Relaxed structures from a DFT study of an O vacancy near the interface of ZrO2/SiO2 on Si(001)

They can include metastable forms and reference structures, such as a clean host or a free molecule. Learned potentials proposed many of the starting structures, and made any amorphous part.

A periodic cell (H4O129Si122Zr33, charge +2), relaxed in r2SCAN:
288
Lattice="10.8885 0 0 0 10.8885 0 1.0815 -0.3679 38.1182" pbc="T T T"
O 2.842 2.779 0.235
Si 4.035 3.888 0.294
O 8.313 8.157 0.28
Si 9.465 9.3 0.266
Si 1.587 1.764 0.44
Si 2.01 7.069 0.377
Si 4.105 9.424 0.432
Si 7.207 6.994 0.51
Si 7.522 1.832 0.565
Si 9.196 3.624 0.615
Si 0.25 8.182 1.583
Si 2.835 0.09 1.658
Si 5.686 2.816 1.688
Si 8.49 0.064 1.752
Si 8.322 5.417 1.84
Si 3.035 5.502 1.765
Si 5.636 8.233 1.775
Si 0.096 2.806 1.896
Si 4.274 1.425 3.007
Si 9.787 6.841 3.029
Si 1.528 9.577 3.031
Si 1.56 4.202 3.099
Si 7.035 9.618 3.071
Si 9.775 1.346 3.236
Si 6.927 4.148 3.192
Si 4.34 6.855 3.162
Si 5.634 0.08 4.434
Si 2.93 2.788 4.43
Si 2.911 8.245 4.444
Si 8.405 8.217 4.421
Si 0.255 -0.002 4.543
Si 8.345 2.763 4.505
Si 0.215 5.539 4.493
Si 5.644 5.516 4.581
Si 1.599 1.428 5.835
Si 6.971 1.421 5.839
Si 4.248 4.138 5.85
Si 9.73 4.154 5.829
Si 1.564 6.902 5.833
Si 7.051 6.891 5.849
Si 4.282 9.606 5.811
Si 9.732 9.555 5.844
Si 2.946 0.08 7.23
Si 8.361 0.061 7.181
Si 0.211 2.79 7.199
Si 5.622 2.789 7.215
Si 2.911 5.533 7.201
Si 8.388 5.517 7.234
Si 11.09 8.223 7.234
Si 5.66 8.254 7.2
Si 9.708 1.432 8.542
Si 4.29 1.447 8.606
Si 6.99 4.149 8.559
Si 1.557 4.182 8.551
Si 4.29 6.88 8.553
Si 9.734 6.884 8.609
Si 1.56 9.602 8.569
Si 7.019 9.617 8.562
Si 11.047 0.059 9.921
Si 8.335 2.778 9.937
Si 2.921 2.854 9.94
Si 5.648 5.521 9.939
Si 2.946 8.253 9.937
Si 5.689 0.092 9.95
Si 11.098 5.51 9.959
Si 8.363 8.27 9.966
Si 1.509 1.471 11.196
Si 4.31 4.18 11.341
Si 9.676 4.162 11.266
Si 1.575 6.897 11.288
Si 6.986 6.903 11.292
Si 4.35 9.606 11.277
Si 7.018 1.425 11.372
Si 9.689 9.641 11.366
Si 2.968 0.181 12.488
Si 10.971 2.727 12.599
Si 5.674 2.812 12.742
Si 2.96 5.589 12.684
Si 8.365 5.567 12.653
Si 5.681 8.249 12.733
Si 11.098 8.257 12.659
Si 8.315 0.064 12.84
Si 1.495 4.138 13.769
Si 1.654 9.699 13.793
Si 4.277 1.406 14.027
Si 9.734 6.92 14.042
Si 7.023 4.236 14.055
Si 4.248 6.984 14.131
Si 9.665 1.455 14.184
Si 6.993 9.552 14.263
Si 2.574 2.6 15.125
Si 0.523 0.248 15.247
Si 10.98 5.312 15.189
Si 3.281 8.856 15.262
Si 5.088 10.492 15.336
Si 5.861 5.811 15.399
Si 8.633 3.219 15.474
Si 8.234 7.917 15.62
O 1.544 1.452 15.662
O 9.884 4.227 15.781
O 7.035 6.845 15.855
H 0.9 5.943 16.254
O 2.93 3.498 16.433
O 11.181 10.242 16.593
H 5.353 0.015 16.742
O 2.513 8.692 16.71
O 5.22 5.247 16.762
O 7.931 2.94 16.911
O 8.885 8.13 17.114
Si 5.05 3.83 17.612
Si 1.286 9.361 17.558
Si 2.503 3.43 18.026
O 9.976 5.906 18.052
O 1.013 4.023 18.168
O 11.292 8.18 18.19
Si 9.834 7.505 18.303
O 2.657 1.883 18.423
Si 7.867 3.095 18.53
O 3.764 4.251 18.637
O 1.915 10.271 18.71
Si 10.567 4.623 18.863
O 9.37 3.51 19
O 7.404 1.692 19.135
O 6.827 4.294 19.06
Si 2.123 0.792 19.483
O 9.271 7.732 19.807
O 0.695 1.427 19.928
O 6.875 10.061 19.898
O 6.056 6.65 20.209
O 9.291 0.334 20.308
Si 7.666 0.549 20.272
O 10.905 5.048 20.363
Si 6.471 5.116 20.485
O 3.09 0.546 20.729
Zr 5.98 8.603 20.935
Si 10.499 1.09 21.057
O 5.29 4.302 21.269
O 7.809 5.043 21.426
Si 9.255 7.892 21.422
O 3.104 5.737 21.594
O 7.285 1.111 21.716
O 4.178 8.134 21.849
O 10.038 2.427 21.919
Zr 9.848 4.49 21.91
O 7.664 7.996 21.881
O 2.875 3.136 21.982
Si 3.876 4.381 22.046
O 1.535 7.853 22.038
O 10.001 9.129 22.039
O 11.264 0.348 22.291
Si 2.943 7.168 22.303
O 9.639 6.598 22.364
O 5.717 9.95 22.494
Zr 3.11 1.09 22.657
O 11.368 4.765 23.195
Zr 0.737 9.298 23.199
O 4.903 1.678 23.253
Zr 7.624 6.39 23.347
O 2.74 10.011 23.359
Zr 6.561 0.702 23.524
O 3.912 4.549 23.721
O 1.65 1.904 23.798
O 6.49 4.818 23.899
Zr 10.482 1.574 24.032
O 8.925 4.712 23.995
O 3.266 7.137 23.968
O 5.88 7.355 23.959
Zr 4.544 9.016 23.952
O 8.427 1.84 24.138
Zr 1.962 3.845 24.258
O 11.469 7.843 24.683
Zr 10.428 6.012 24.762
O 8.655 7.311 24.819
O 10.756 10.647 24.81
Zr 5.017 5.812 25.028
O 6.113 10.034 24.957
Zr 7.513 3.462 25.105
O 11.007 3.075 25.344
O 3.655 0.65 25.43
O 1.38 5.493 25.514
O 6.42 1.627 25.574
O 3.687 8.761 25.912
O 2.729 3.143 26.035
O 5.598 4.023 26.032
Zr 2.142 7.334 26.037
Zr 4.548 2.246 26.341
O 6.669 6.225 26.427
O 8.599 9.688 26.536
O 3.745 6.031 26.589
O 9.803 5.985 26.672
Zr 8.281 7.508 26.848
Zr 6.756 10.558 26.822
Zr 3.049 10.413 26.941
Zr 10.494 10.405 26.893
O 7.986 3.648 27.022
O 1.259 9.098 26.96
O 1.478 0.779 27.105
O 9.93 1.447 27.117
Zr 0.944 2.714 27.234
O 4.838 0.567 27.637
O 6.484 8.755 27.727
Zr 6.479 4.797 27.961
O 1.807 6.827 28.134
O 9.941 7.914 28.153
O 7.356 0.993 28.296
O 5.016 3.192 28.305
O 10.405 3.898 28.328
Zr 8.902 2.432 28.548
O 2.318 3.697 28.476
Zr 3.24 5.499 28.601
O 8.009 6.087 28.636
Zr 9.958 5.85 28.869
O 5.171 6.219 28.976
O 2.837 9.54 28.972
O 10.603 10.321 29.016
Zr 11.711 8.509 29.1
Zr 5.703 1.592 29.452
O 0.869 1.871 29.585
O 7.289 3.378 29.572
Zr 5.769 8.196 29.557
O 5.448 10.375 29.981
O 3.734 1.395 30.062
O 11.06 6.949 30.277
Zr 2.376 2.894 30.387
O 9.225 1.802 30.472
O 2.899 5.074 30.526
O 7.377 8.106 30.579
Zr 3.535 10.246 30.669
Zr 10.882 0.46 30.772
O 9.559 4.608 30.926
O 1.011 9.361 31.029
O 4.397 8.348 31.073
O 5.857 2.433 31.458
Zr 7.926 3.214 31.574
O 1.96 0.855 31.823
O 1.077 3.664 31.87
Si 10.594 4.48 32.148
Si 7.712 8.375 32.138
O 3.537 3.355 32.259
O 7.085 4.918 32.276
Zr 11.183 7.87 32.304
O 9.184 7.843 32.414
O 9.893 0.033 32.499
O 2.417 7.19 32.477
O 7.462 9.928 32.498
Zr 2.532 5.157 32.645
Si 4.849 2.564 32.726
O 11.229 5.81 32.799
O 7.839 1.687 32.858
O 3.22 9.818 32.897
O 6.523 7.567 32.99
Si 8.413 0.21 33.125
Si 2.767 0.459 33.194
O 4.27 1.113 33.179
O 4.748 5.908 33.191
Zr 4.097 7.939 33.167
O 9.792 3.584 33.285
Si 6.393 5.912 33.307
O 5.456 3.306 34.058
O 11.222 8.697 34.137
O 1.945 0.753 34.532
O 2.41 5.185 34.633
O 7.208 5.8 34.726
O 8.25 0.035 34.758
Si 10.001 3.425 34.925
O 3.421 7.599 35.046
O 11.519 2.866 35.305
O 8.813 2.491 35.477
O 9.657 4.89 35.52
O 9.27 7.454 35.471
Si 1.967 1.939 35.638
O 3.496 2.533 35.58
Si 5.121 2.789 35.57
Si 2.436 6.442 35.639
Si 10.766 8.126 35.556
Si 7.821 1.232 35.748
Si 8.506 6.039 35.672
O 6.21 1.573 35.76
O 11.83 6.986 35.99
O 5.44 3.808 36.825
O 10.8 9.23 36.802
O 1.868 1.267 37.128
O 2.878 5.882 37.121
O 7.884 5.997 37.19
O 8.162 0.781 37.27
H 5.83 9.632 37.343
H 10.798 3.706 37.43
O 4.101 7.918 38.104

A periodic cell (H4O129Si122Zr33), relaxed in r2SCAN:
288
Lattice="10.8885 0 0 0 10.8885 0 1.0815 -0.3679 38.1182" pbc="T T T"
O 2.844 2.765 0.19
O 8.305 8.149 0.234
Si 4.034 3.879 0.322
Si 9.46 9.294 0.294
Si 2 7.069 0.413
Si 1.59 1.757 0.46
Si 7.2 6.995 0.532
Si 4.091 9.414 0.456
Si 7.514 1.825 0.598
Si 9.182 3.612 0.641
Si 0.238 8.177 1.581
Si 2.823 0.083 1.661
Si 5.675 2.809 1.689
Si 8.486 0.053 1.754
Si 8.309 5.418 1.841
Si 3.032 5.494 1.762
Si 5.628 8.225 1.778
Si 0.097 2.798 1.894
Si 4.266 1.418 3.021
Si 9.777 6.836 3.045
Si 1.519 9.569 3.044
Si 1.553 4.199 3.113
Si 7.025 9.613 3.085
Si 9.773 1.338 3.243
Si 6.919 4.142 3.2
Si 4.334 6.846 3.174
Si 5.623 0.072 4.431
Si 2.921 2.784 4.423
Si 2.904 8.235 4.436
Si 8.395 8.214 4.417
Si 0.249 -0.007 4.542
Si 8.338 2.754 4.494
Si 0.21 5.537 4.489
Si 5.639 5.511 4.58
Si 1.594 1.424 5.84
Si 6.963 1.416 5.84
Si 9.722 4.147 5.829
Si 1.556 6.899 5.838
Si 4.272 9.596 5.816
Si 9.721 9.551 5.849
Si 4.239 4.134 5.852
Si 7.046 6.888 5.856
Si 2.939 0.075 7.218
Si 8.351 0.058 7.17
Si 5.613 2.785 7.202
Si 11.091 2.785 7.188
Si 2.902 5.53 7.19
Si 8.382 5.511 7.223
Si 5.651 8.248 7.192
Si 11.081 8.218 7.225
Si 9.7 1.427 8.54
Si 1.548 4.179 8.548
Si 4.283 1.442 8.601
Si 6.982 4.143 8.555
Si 4.28 6.874 8.553
Si 9.727 6.877 8.608
Si 1.552 9.597 8.566
Si 7.012 9.614 8.559
Si 5.682 0.091 9.933
Si 11.039 0.055 9.905
Si 8.328 2.774 9.919
Si 2.914 2.851 9.922
Si 5.64 5.514 9.922
Si 11.086 5.503 9.947
Si 2.936 8.249 9.921
Si 8.355 8.266 9.949
Si 1.5 1.469 11.187
Si 4.304 4.175 11.332
Si 9.664 4.155 11.264
Si 1.563 6.891 11.281
Si 6.979 6.896 11.283
Si 4.339 9.609 11.264
Si 7.012 1.424 11.363
Si 9.683 9.636 11.358
Si 2.958 0.178 12.461
Si 10.961 2.721 12.579
Si 8.35 5.561 12.633
Si 11.088 8.254 12.643
Si 5.671 2.808 12.723
Si 2.952 5.585 12.658
Si 5.67 8.25 12.699
Si 8.309 0.06 12.822
Si 1.496 4.125 13.757
Si 1.643 9.702 13.784
Si 4.274 1.396 14.004
Si 9.723 6.912 14.03
Si 7.015 4.232 14.06
Si 4.244 6.983 14.104
Si 9.659 1.447 14.182
Si 6.987 9.542 14.245
Si 2.576 2.58 15.088
Si 0.516 0.251 15.225
Si 10.972 5.304 15.158
Si 3.275 8.848 15.228
Si 5.076 10.475 15.304
Si 8.636 3.215 15.45
Si 5.84 5.82 15.361
Si 8.214 7.905 15.592
O 1.541 1.451 15.668
O 9.886 4.223 15.788
O 7.016 6.838 15.871
H 0.888 5.934 16.231
O 2.954 3.468 16.421
O 11.178 10.252 16.592
H 5.325 -0.002 16.715
O 5.153 5.281 16.728
O 2.516 8.693 16.698
O 7.958 2.935 16.914
O 8.87 8.116 17.105
Si 4.992 3.821 17.484
Si 1.281 9.352 17.528
Si 2.495 3.407 18.001
O 9.964 5.893 18.066
O 1.007 3.999 18.156
O 11.286 8.169 18.172
Si 9.827 7.499 18.276
O 2.642 1.859 18.41
Si 7.875 3.098 18.519
O 3.755 4.221 18.609
O 1.896 10.241 18.72
Si 10.569 4.605 18.847
O 9.384 3.486 19.029
O 7.406 1.694 19.137
O 6.893 4.306 19.093
Si 2.111 0.769 19.461
O 9.28 7.73 19.802
O 0.695 1.417 19.934
O 6.878 10.064 19.912
O 6.069 6.646 20.235
O 9.285 0.331 20.332
Si 7.662 0.561 20.271
O 10.925 5.034 20.354
Si 6.492 5.104 20.483
O 3.081 0.541 20.718
Zr 5.995 8.595 20.931
Si 10.501 1.087 21.061
O 5.305 4.298 21.277
Si 9.269 7.886 21.411
O 7.816 5.051 21.459
O 3.119 5.742 21.598
O 7.277 1.122 21.719
O 10.046 2.422 21.934
Zr 9.858 4.491 21.883
O 7.681 7.997 21.885
O 4.188 8.141 21.856
O 2.879 3.146 21.996
Si 3.891 4.385 22.046
O 1.548 7.854 22.047
O 10.016 9.12 22.041
O 11.271 0.347 22.297
Si 2.957 7.172 22.307
O 9.655 6.595 22.363
O 5.737 9.942 22.504
Zr 3.101 1.088 22.633
O 4.892 1.661 23.25
O 11.371 4.755 23.194
Zr 0.744 9.299 23.202
Zr 7.634 6.384 23.341
O 2.75 10.015 23.365
Zr 6.56 0.704 23.523
O 3.923 4.553 23.724
O 1.656 1.901 23.8
O 6.496 4.817 23.908
Zr 10.487 1.577 24.032
O 8.932 4.712 24.007
O 3.278 7.141 23.972
O 5.891 7.355 23.964
Zr 4.555 9.019 23.953
O 8.431 1.838 24.148
Zr 1.971 3.841 24.248
O 11.477 7.847 24.688
O 10.76 -0.239 24.816
Zr 10.437 6.01 24.756
O 8.666 7.311 24.818
Zr 5.025 5.815 25.032
O 6.117 10.038 24.968
Zr 7.522 3.465 25.11
O 11.017 3.074 25.348
O 3.662 0.654 25.453
O 1.392 5.495 25.505
O 6.418 1.634 25.575
O 3.693 8.763 25.917
O 2.737 3.146 26.033
O 5.605 4.029 26.042
Zr 2.149 7.334 26.041
Zr 4.554 2.25 26.354
O 6.679 6.231 26.433
O 8.606 9.69 26.542
O 3.753 6.035 26.592
O 9.818 5.991 26.671
Zr 8.295 7.507 26.847
Zr 6.763 10.562 26.83
Zr 10.503 10.407 26.9
O 7.995 3.652 27.026
O 1.267 9.099 26.968
Zr 3.058 10.412 26.954
O 1.486 0.779 27.112
O 9.939 1.449 27.126
Zr 0.954 2.715 27.237
O 4.85 0.569 27.649
O 6.486 8.764 27.734
Zr 6.49 4.8 27.967
O 1.816 6.829 28.137
O 9.949 7.918 28.157
O 7.366 1 28.302
O 5.026 3.197 28.315
O 10.418 3.903 28.327
O 2.33 3.696 28.475
Zr 8.913 2.438 28.558
Zr 3.248 5.499 28.609
O 8.021 6.09 28.637
Zr 9.971 5.854 28.876
O 5.18 6.222 28.979
O 2.844 9.546 28.985
O 10.61 10.324 29.022
Zr 0.829 8.511 29.113
Zr 5.712 1.598 29.467
O 0.876 1.875 29.587
O 7.302 3.387 29.577
Zr 5.77 8.201 29.566
O 5.461 10.386 29.995
O 3.741 1.401 30.061
O 11.072 6.948 30.275
Zr 2.382 2.9 30.396
O 9.237 1.808 30.474
O 2.905 5.074 30.525
O 7.378 8.105 30.583
Zr 3.546 10.254 30.685
Zr 10.891 0.464 30.782
O 9.57 4.616 30.922
O 1.01 9.363 31.039
O 4.4 8.355 31.073
O 5.858 2.451 31.461
Zr 7.934 3.224 31.589
O 1.967 0.857 31.822
O 1.081 3.668 31.872
Si 7.718 8.372 32.143
Si 10.597 4.484 32.153
O 3.54 3.358 32.262
O 7.087 4.928 32.272
Zr 11.192 7.877 32.334
O 9.191 7.839 32.401
O 9.895 0.04 32.501
O 2.424 7.192 32.479
O 7.473 9.927 32.497
Si 4.853 2.571 32.739
Zr 2.538 5.159 32.668
O 7.837 1.682 32.839
O 11.235 5.812 32.801
O 3.219 9.819 32.897
O 6.527 7.569 32.994
Si 8.416 0.212 33.135
Si 2.77 0.464 33.202
O 4.277 1.107 33.157
O 4.752 5.912 33.191
Zr 4.097 7.94 33.192
O 9.786 3.588 33.278
Si 6.398 5.913 33.318
O 5.458 3.308 34.066
O 11.207 8.709 34.145
O 1.944 0.756 34.53
O 2.422 5.194 34.637
O 7.211 5.799 34.727
O 8.246 0.042 34.759
Si 9.999 3.426 34.933
O 3.417 7.598 35.043
O 11.52 2.865 35.284
O 3.494 2.535 35.549
O 8.802 2.492 35.451
O 9.655 4.896 35.506
O 9.263 7.455 35.452
Si 5.121 2.794 35.593
Si 10.754 8.136 35.578
O 6.207 1.567 35.746
Si 1.967 1.937 35.653
Si 8.503 6.042 35.693
Si 2.433 6.443 35.666
Si 7.819 1.233 35.768
O 11.819 6.979 35.957
O 5.442 3.809 36.833
O 10.802 9.229 36.811
O 1.871 1.263 37.127
O 2.865 5.888 37.134
O 7.879 5.996 37.194
O 8.172 0.79 37.274
H 10.756 3.668 37.433
H 5.818 9.623 37.364
O 4.09 7.911 38.093

A periodic cell (H4O129Si122Zr33, charge +2), relaxed in HSE06:
288
Lattice="10.8885 0 0 0 10.8885 0 1.0815 -0.3679 38.1182" pbc="T T T"
O 2.858 2.701 0.169
O 8.323 8.09 0.241
Si 4.035 3.824 0.304
Si 9.464 9.243 0.303
Si 1.598 1.703 0.427
Si 2.007 7.028 0.395
Si 7.207 6.947 0.523
Si 4.104 9.364 0.453
Si 7.513 1.776 0.586
Si 9.179 3.551 0.64
Si 2.825 0.03 1.643
Si 0.246 8.121 1.574
Si 8.478 -0.004 1.74
Si 5.674 2.753 1.675
Si 3.028 5.435 1.737
Si 8.309 5.36 1.828
Si 5.633 8.166 1.772
Si 0.105 2.732 1.871
Si 4.271 1.356 3.002
Si 9.786 6.77 3.026
Si 1.529 9.509 3.028
Si 1.56 4.132 3.09
Si 7.032 9.549 3.074
Si 9.782 1.271 3.217
Si 6.923 4.078 3.182
Si 4.34 6.775 3.154
Si 5.627 0.005 4.41
Si 2.929 2.717 4.401
Si 8.404 8.144 4.395
Si 2.912 8.166 4.412
Si 8.348 2.685 4.464
Si 0.215 5.465 4.465
Si 0.254 10.814 4.521
Si 5.644 5.44 4.561
Si 6.978 1.342 5.809
Si 1.606 1.352 5.814
Si 4.251 4.057 5.832
Si 9.731 4.071 5.801
Si 1.565 6.824 5.809
Si 7.057 6.814 5.83
Si 4.283 9.522 5.791
Si 9.732 9.475 5.825
Si 8.36 -0.022 7.138
Si 2.949 -0.002 7.19
Si 0.212 2.709 7.157
Si 5.632 2.705 7.174
Si 8.393 5.431 7.193
Si 2.91 5.452 7.159
Si 0.204 8.14 7.196
Si 5.661 8.17 7.162
Si 9.717 1.341 8.501
Si 1.562 4.097 8.516
Si 6.999 4.062 8.528
Si 4.289 6.793 8.517
Si 1.567 9.513 8.535
Si 7.024 9.529 8.528
Si 4.306 1.357 8.566
Si 9.742 6.791 8.574
Si 5.691 -0.005 9.905
Si 11.054 -0.032 9.865
Si 8.352 2.685 9.879
Si 2.936 2.765 9.877
Si 5.641 5.428 9.882
Si 11.11 5.428 9.915
Si 2.949 8.162 9.891
Si 8.366 8.173 9.909
Si 1.544 1.366 11.134
Si 9.706 4.056 11.216
Si 6.975 6.808 11.236
Si 4.346 9.511 11.244
Si 7.033 1.331 11.313
Si 4.303 4.095 11.297
Si 1.585 6.81 11.263
Si 9.707 9.533 11.307
Si 2.961 0.069 12.448
Si 11.05 2.645 12.517
Si 8.367 5.466 12.546
Si 11.109 8.172 12.62
Si 8.329 -0.05 12.749
Si 5.659 2.696 12.655
Si 2.961 5.498 12.654
Si 5.673 8.15 12.679
Si 1.533 4.036 13.789
Si 1.663 9.603 13.81
Si 9.716 6.805 13.95
Si 4.284 1.296 13.969
Si 9.76 1.311 14.034
Si 7.027 4.116 13.952
Si 4.237 6.9 14.123
Si 6.996 9.456 14.188
Si 2.65 2.507 15.125
Si 10.922 5.198 15.111
Si 0.577 0.194 15.24
Si 8.698 3.042 15.198
Si 5.918 5.725 15.259
Si 3.284 8.783 15.285
Si 5.106 10.39 15.276
Si 8.227 7.824 15.487
O 1.578 1.409 15.691
O 9.814 4.11 15.745
O 7.044 6.739 15.857
H 0.786 5.847 16.207
O 3.117 3.278 16.509
O 7.994 2.452 16.646
H 5.388 -0.068 16.679
O 5.322 5.066 16.708
O 11.223 10.286 16.659
O 2.526 8.687 16.774
O 8.93 8.099 16.959
Si 1.318 9.399 17.617
Si 2.525 3.372 17.997
O 1.062 4.033 18.059
O 10.009 5.94 18.078
Si 8.284 2.534 18.177
Si 5.029 4.866 18.209
Si 9.795 7.557 18.224
O 11.25 8.262 18.265
O 2.692 1.98 18.743
O 9.464 3.409 18.671
O 3.618 4.424 18.714
Si 10.621 4.62 18.768
O 1.995 10.313 18.771
O 7.29 1.776 19.116
O 6.198 5.055 19.224
O 9 7.829 19.626
Si 2.09 0.779 19.662
O 0.579 1.272 20.005
O 6.606 10.238 20.082
O 10.86 4.852 20.312
O 9.073 0.497 20.392
Si 7.454 0.687 20.41
Si 6.468 5.107 20.903
O 2.959 0.617 20.993
Si 10.368 1.109 21.156
O 7.902 4.479 21.179
Si 9.205 8.054 21.225
O 6.397 6.657 21.338
Zr 5.941 8.886 21.409
O 5.273 4.18 21.489
O 10.379 9.012 21.587
O 3.262 5.804 21.71
O 4.105 8.255 21.707
O 7.045 1.325 21.795
Zr 9.816 4.541 21.945
O 10.069 2.503 21.97
O 7.855 8.607 22.038
O 9.332 6.641 22.058
O 1.547 7.745 22.203
O 2.883 3.195 22.279
Si 3.898 4.433 22.287
O 10.903 0.305 22.448
Si 3.027 7.255 22.386
O 5.317 10.364 22.692
Zr 3.213 1.094 22.928
Zr 0.688 9.263 23.187
O 11.349 4.867 23.255
Zr 7.622 6.742 23.358
O 2.584 9.999 23.395
Zr 6.543 0.918 23.715
O 4.912 2.037 23.747
O 1.593 1.834 23.807
O 6.501 5.139 23.84
O 3.86 4.712 23.914
O 8.899 4.916 23.976
O 5.89 7.726 23.959
Zr 10.434 1.572 24.11
O 8.404 2.037 24.113
O 3.382 7.32 24.052
Zr 1.901 3.844 24.285
Zr 4.417 9.308 24.298
O 11.474 7.853 24.738
Zr 10.442 6.046 24.863
O 8.736 7.459 24.855
O 10.667 10.646 24.863
Zr 5.058 6.032 25.034
O 6.256 10.172 25.01
Zr 7.524 3.687 25.07
O 3.759 0.361 25.231
O 11.034 3.128 25.365
O 1.406 5.517 25.582
O 6.585 1.714 25.702
O 5.633 4.114 25.919
O 2.754 3.037 25.991
Zr 4.623 2.293 26.126
Zr 2.146 7.351 26.104
O 3.73 8.769 26.158
O 6.702 6.314 26.392
O 3.775 6.068 26.585
O 8.623 9.746 26.639
O 9.8 6.033 26.721
Zr 8.311 7.592 26.903
Zr 10.52 10.452 26.927
Zr 6.803 10.62 26.915
O 1.501 0.812 27.013
O 8.016 3.771 26.971
O 1.272 9.139 27.001
O 9.96 1.501 27.135
Zr 3.027 10.465 27.064
Zr 0.96 2.748 27.28
O 4.803 0.695 27.526
O 6.517 8.788 27.729
Zr 6.495 4.867 27.917
O 5.051 3.279 28.17
O 1.898 6.916 28.169
O 9.95 7.937 28.197
O 7.36 1.071 28.332
O 10.413 3.953 28.328
O 2.333 3.756 28.437
Zr 8.902 2.511 28.531
Zr 3.281 5.535 28.607
O 7.993 6.162 28.627
Zr 9.931 5.881 28.928
O 5.199 6.262 28.952
O 2.791 9.687 29.03
O 10.625 10.362 29.012
Zr 11.698 8.536 29.148
Zr 5.684 1.743 29.386
O 0.913 1.902 29.507
O 7.285 3.457 29.522
Zr 5.798 8.227 29.559
O 5.469 10.452 29.866
O 3.762 1.489 30.014
O 11.084 6.942 30.26
O 9.266 1.897 30.414
Zr 2.375 2.949 30.366
O 2.942 5.077 30.495
O 7.387 8.144 30.573
Zr 3.646 10.339 30.681
Zr 10.899 0.506 30.757
O 9.55 4.669 30.917
O 4.434 8.43 31.032
O 0.891 9.374 31.048
O 5.844 2.527 31.398
Zr 7.918 3.267 31.561
O 1.967 0.874 31.757
O 1.071 3.71 31.805
Si 10.591 4.51 32.138
Si 7.722 8.403 32.136
O 3.513 3.379 32.239
O 7.088 4.951 32.264
O 9.881 0.118 32.439
O 2.434 7.213 32.434
O 9.19 7.86 32.386
Zr 11.176 7.893 32.355
O 7.479 9.958 32.463
Zr 2.533 5.186 32.643
Si 4.841 2.6 32.689
O 7.814 1.716 32.764
O 11.247 5.828 32.782
O 3.218 9.841 32.838
O 4.276 1.11 33.032
O 6.529 7.599 32.973
Si 8.407 0.258 33.089
Si 2.762 0.482 33.147
O 4.758 5.951 33.155
Zr 4.084 7.957 33.174
O 9.801 3.599 33.254
Si 6.402 5.945 33.304
O 5.44 3.298 34.031
O 11.188 8.721 34.144
O 1.945 0.775 34.471
O 2.441 5.22 34.59
O 8.255 0.075 34.705
O 7.211 5.825 34.708
Si 10.009 3.428 34.916
O 3.421 7.615 35.005
O 11.529 2.865 35.265
O 8.812 2.493 35.418
O 9.269 7.447 35.448
O 3.499 2.514 35.511
O 9.653 4.894 35.481
Si 1.972 1.928 35.627
Si 5.122 2.778 35.565
Si 2.447 6.453 35.639
Si 10.754 8.13 35.58
Si 7.828 1.24 35.743
O 6.218 1.564 35.699
Si 8.503 6.039 35.683
O 11.834 6.981 35.918
O 5.437 3.771 36.819
O 10.806 9.199 36.825
O 1.886 1.23 37.086
O 2.875 5.884 37.095
O 8.177 0.786 37.241
O 7.881 5.972 37.178
H 10.732 3.601 37.423
H 5.837 9.571 37.364
O 4.101 7.868 38.093
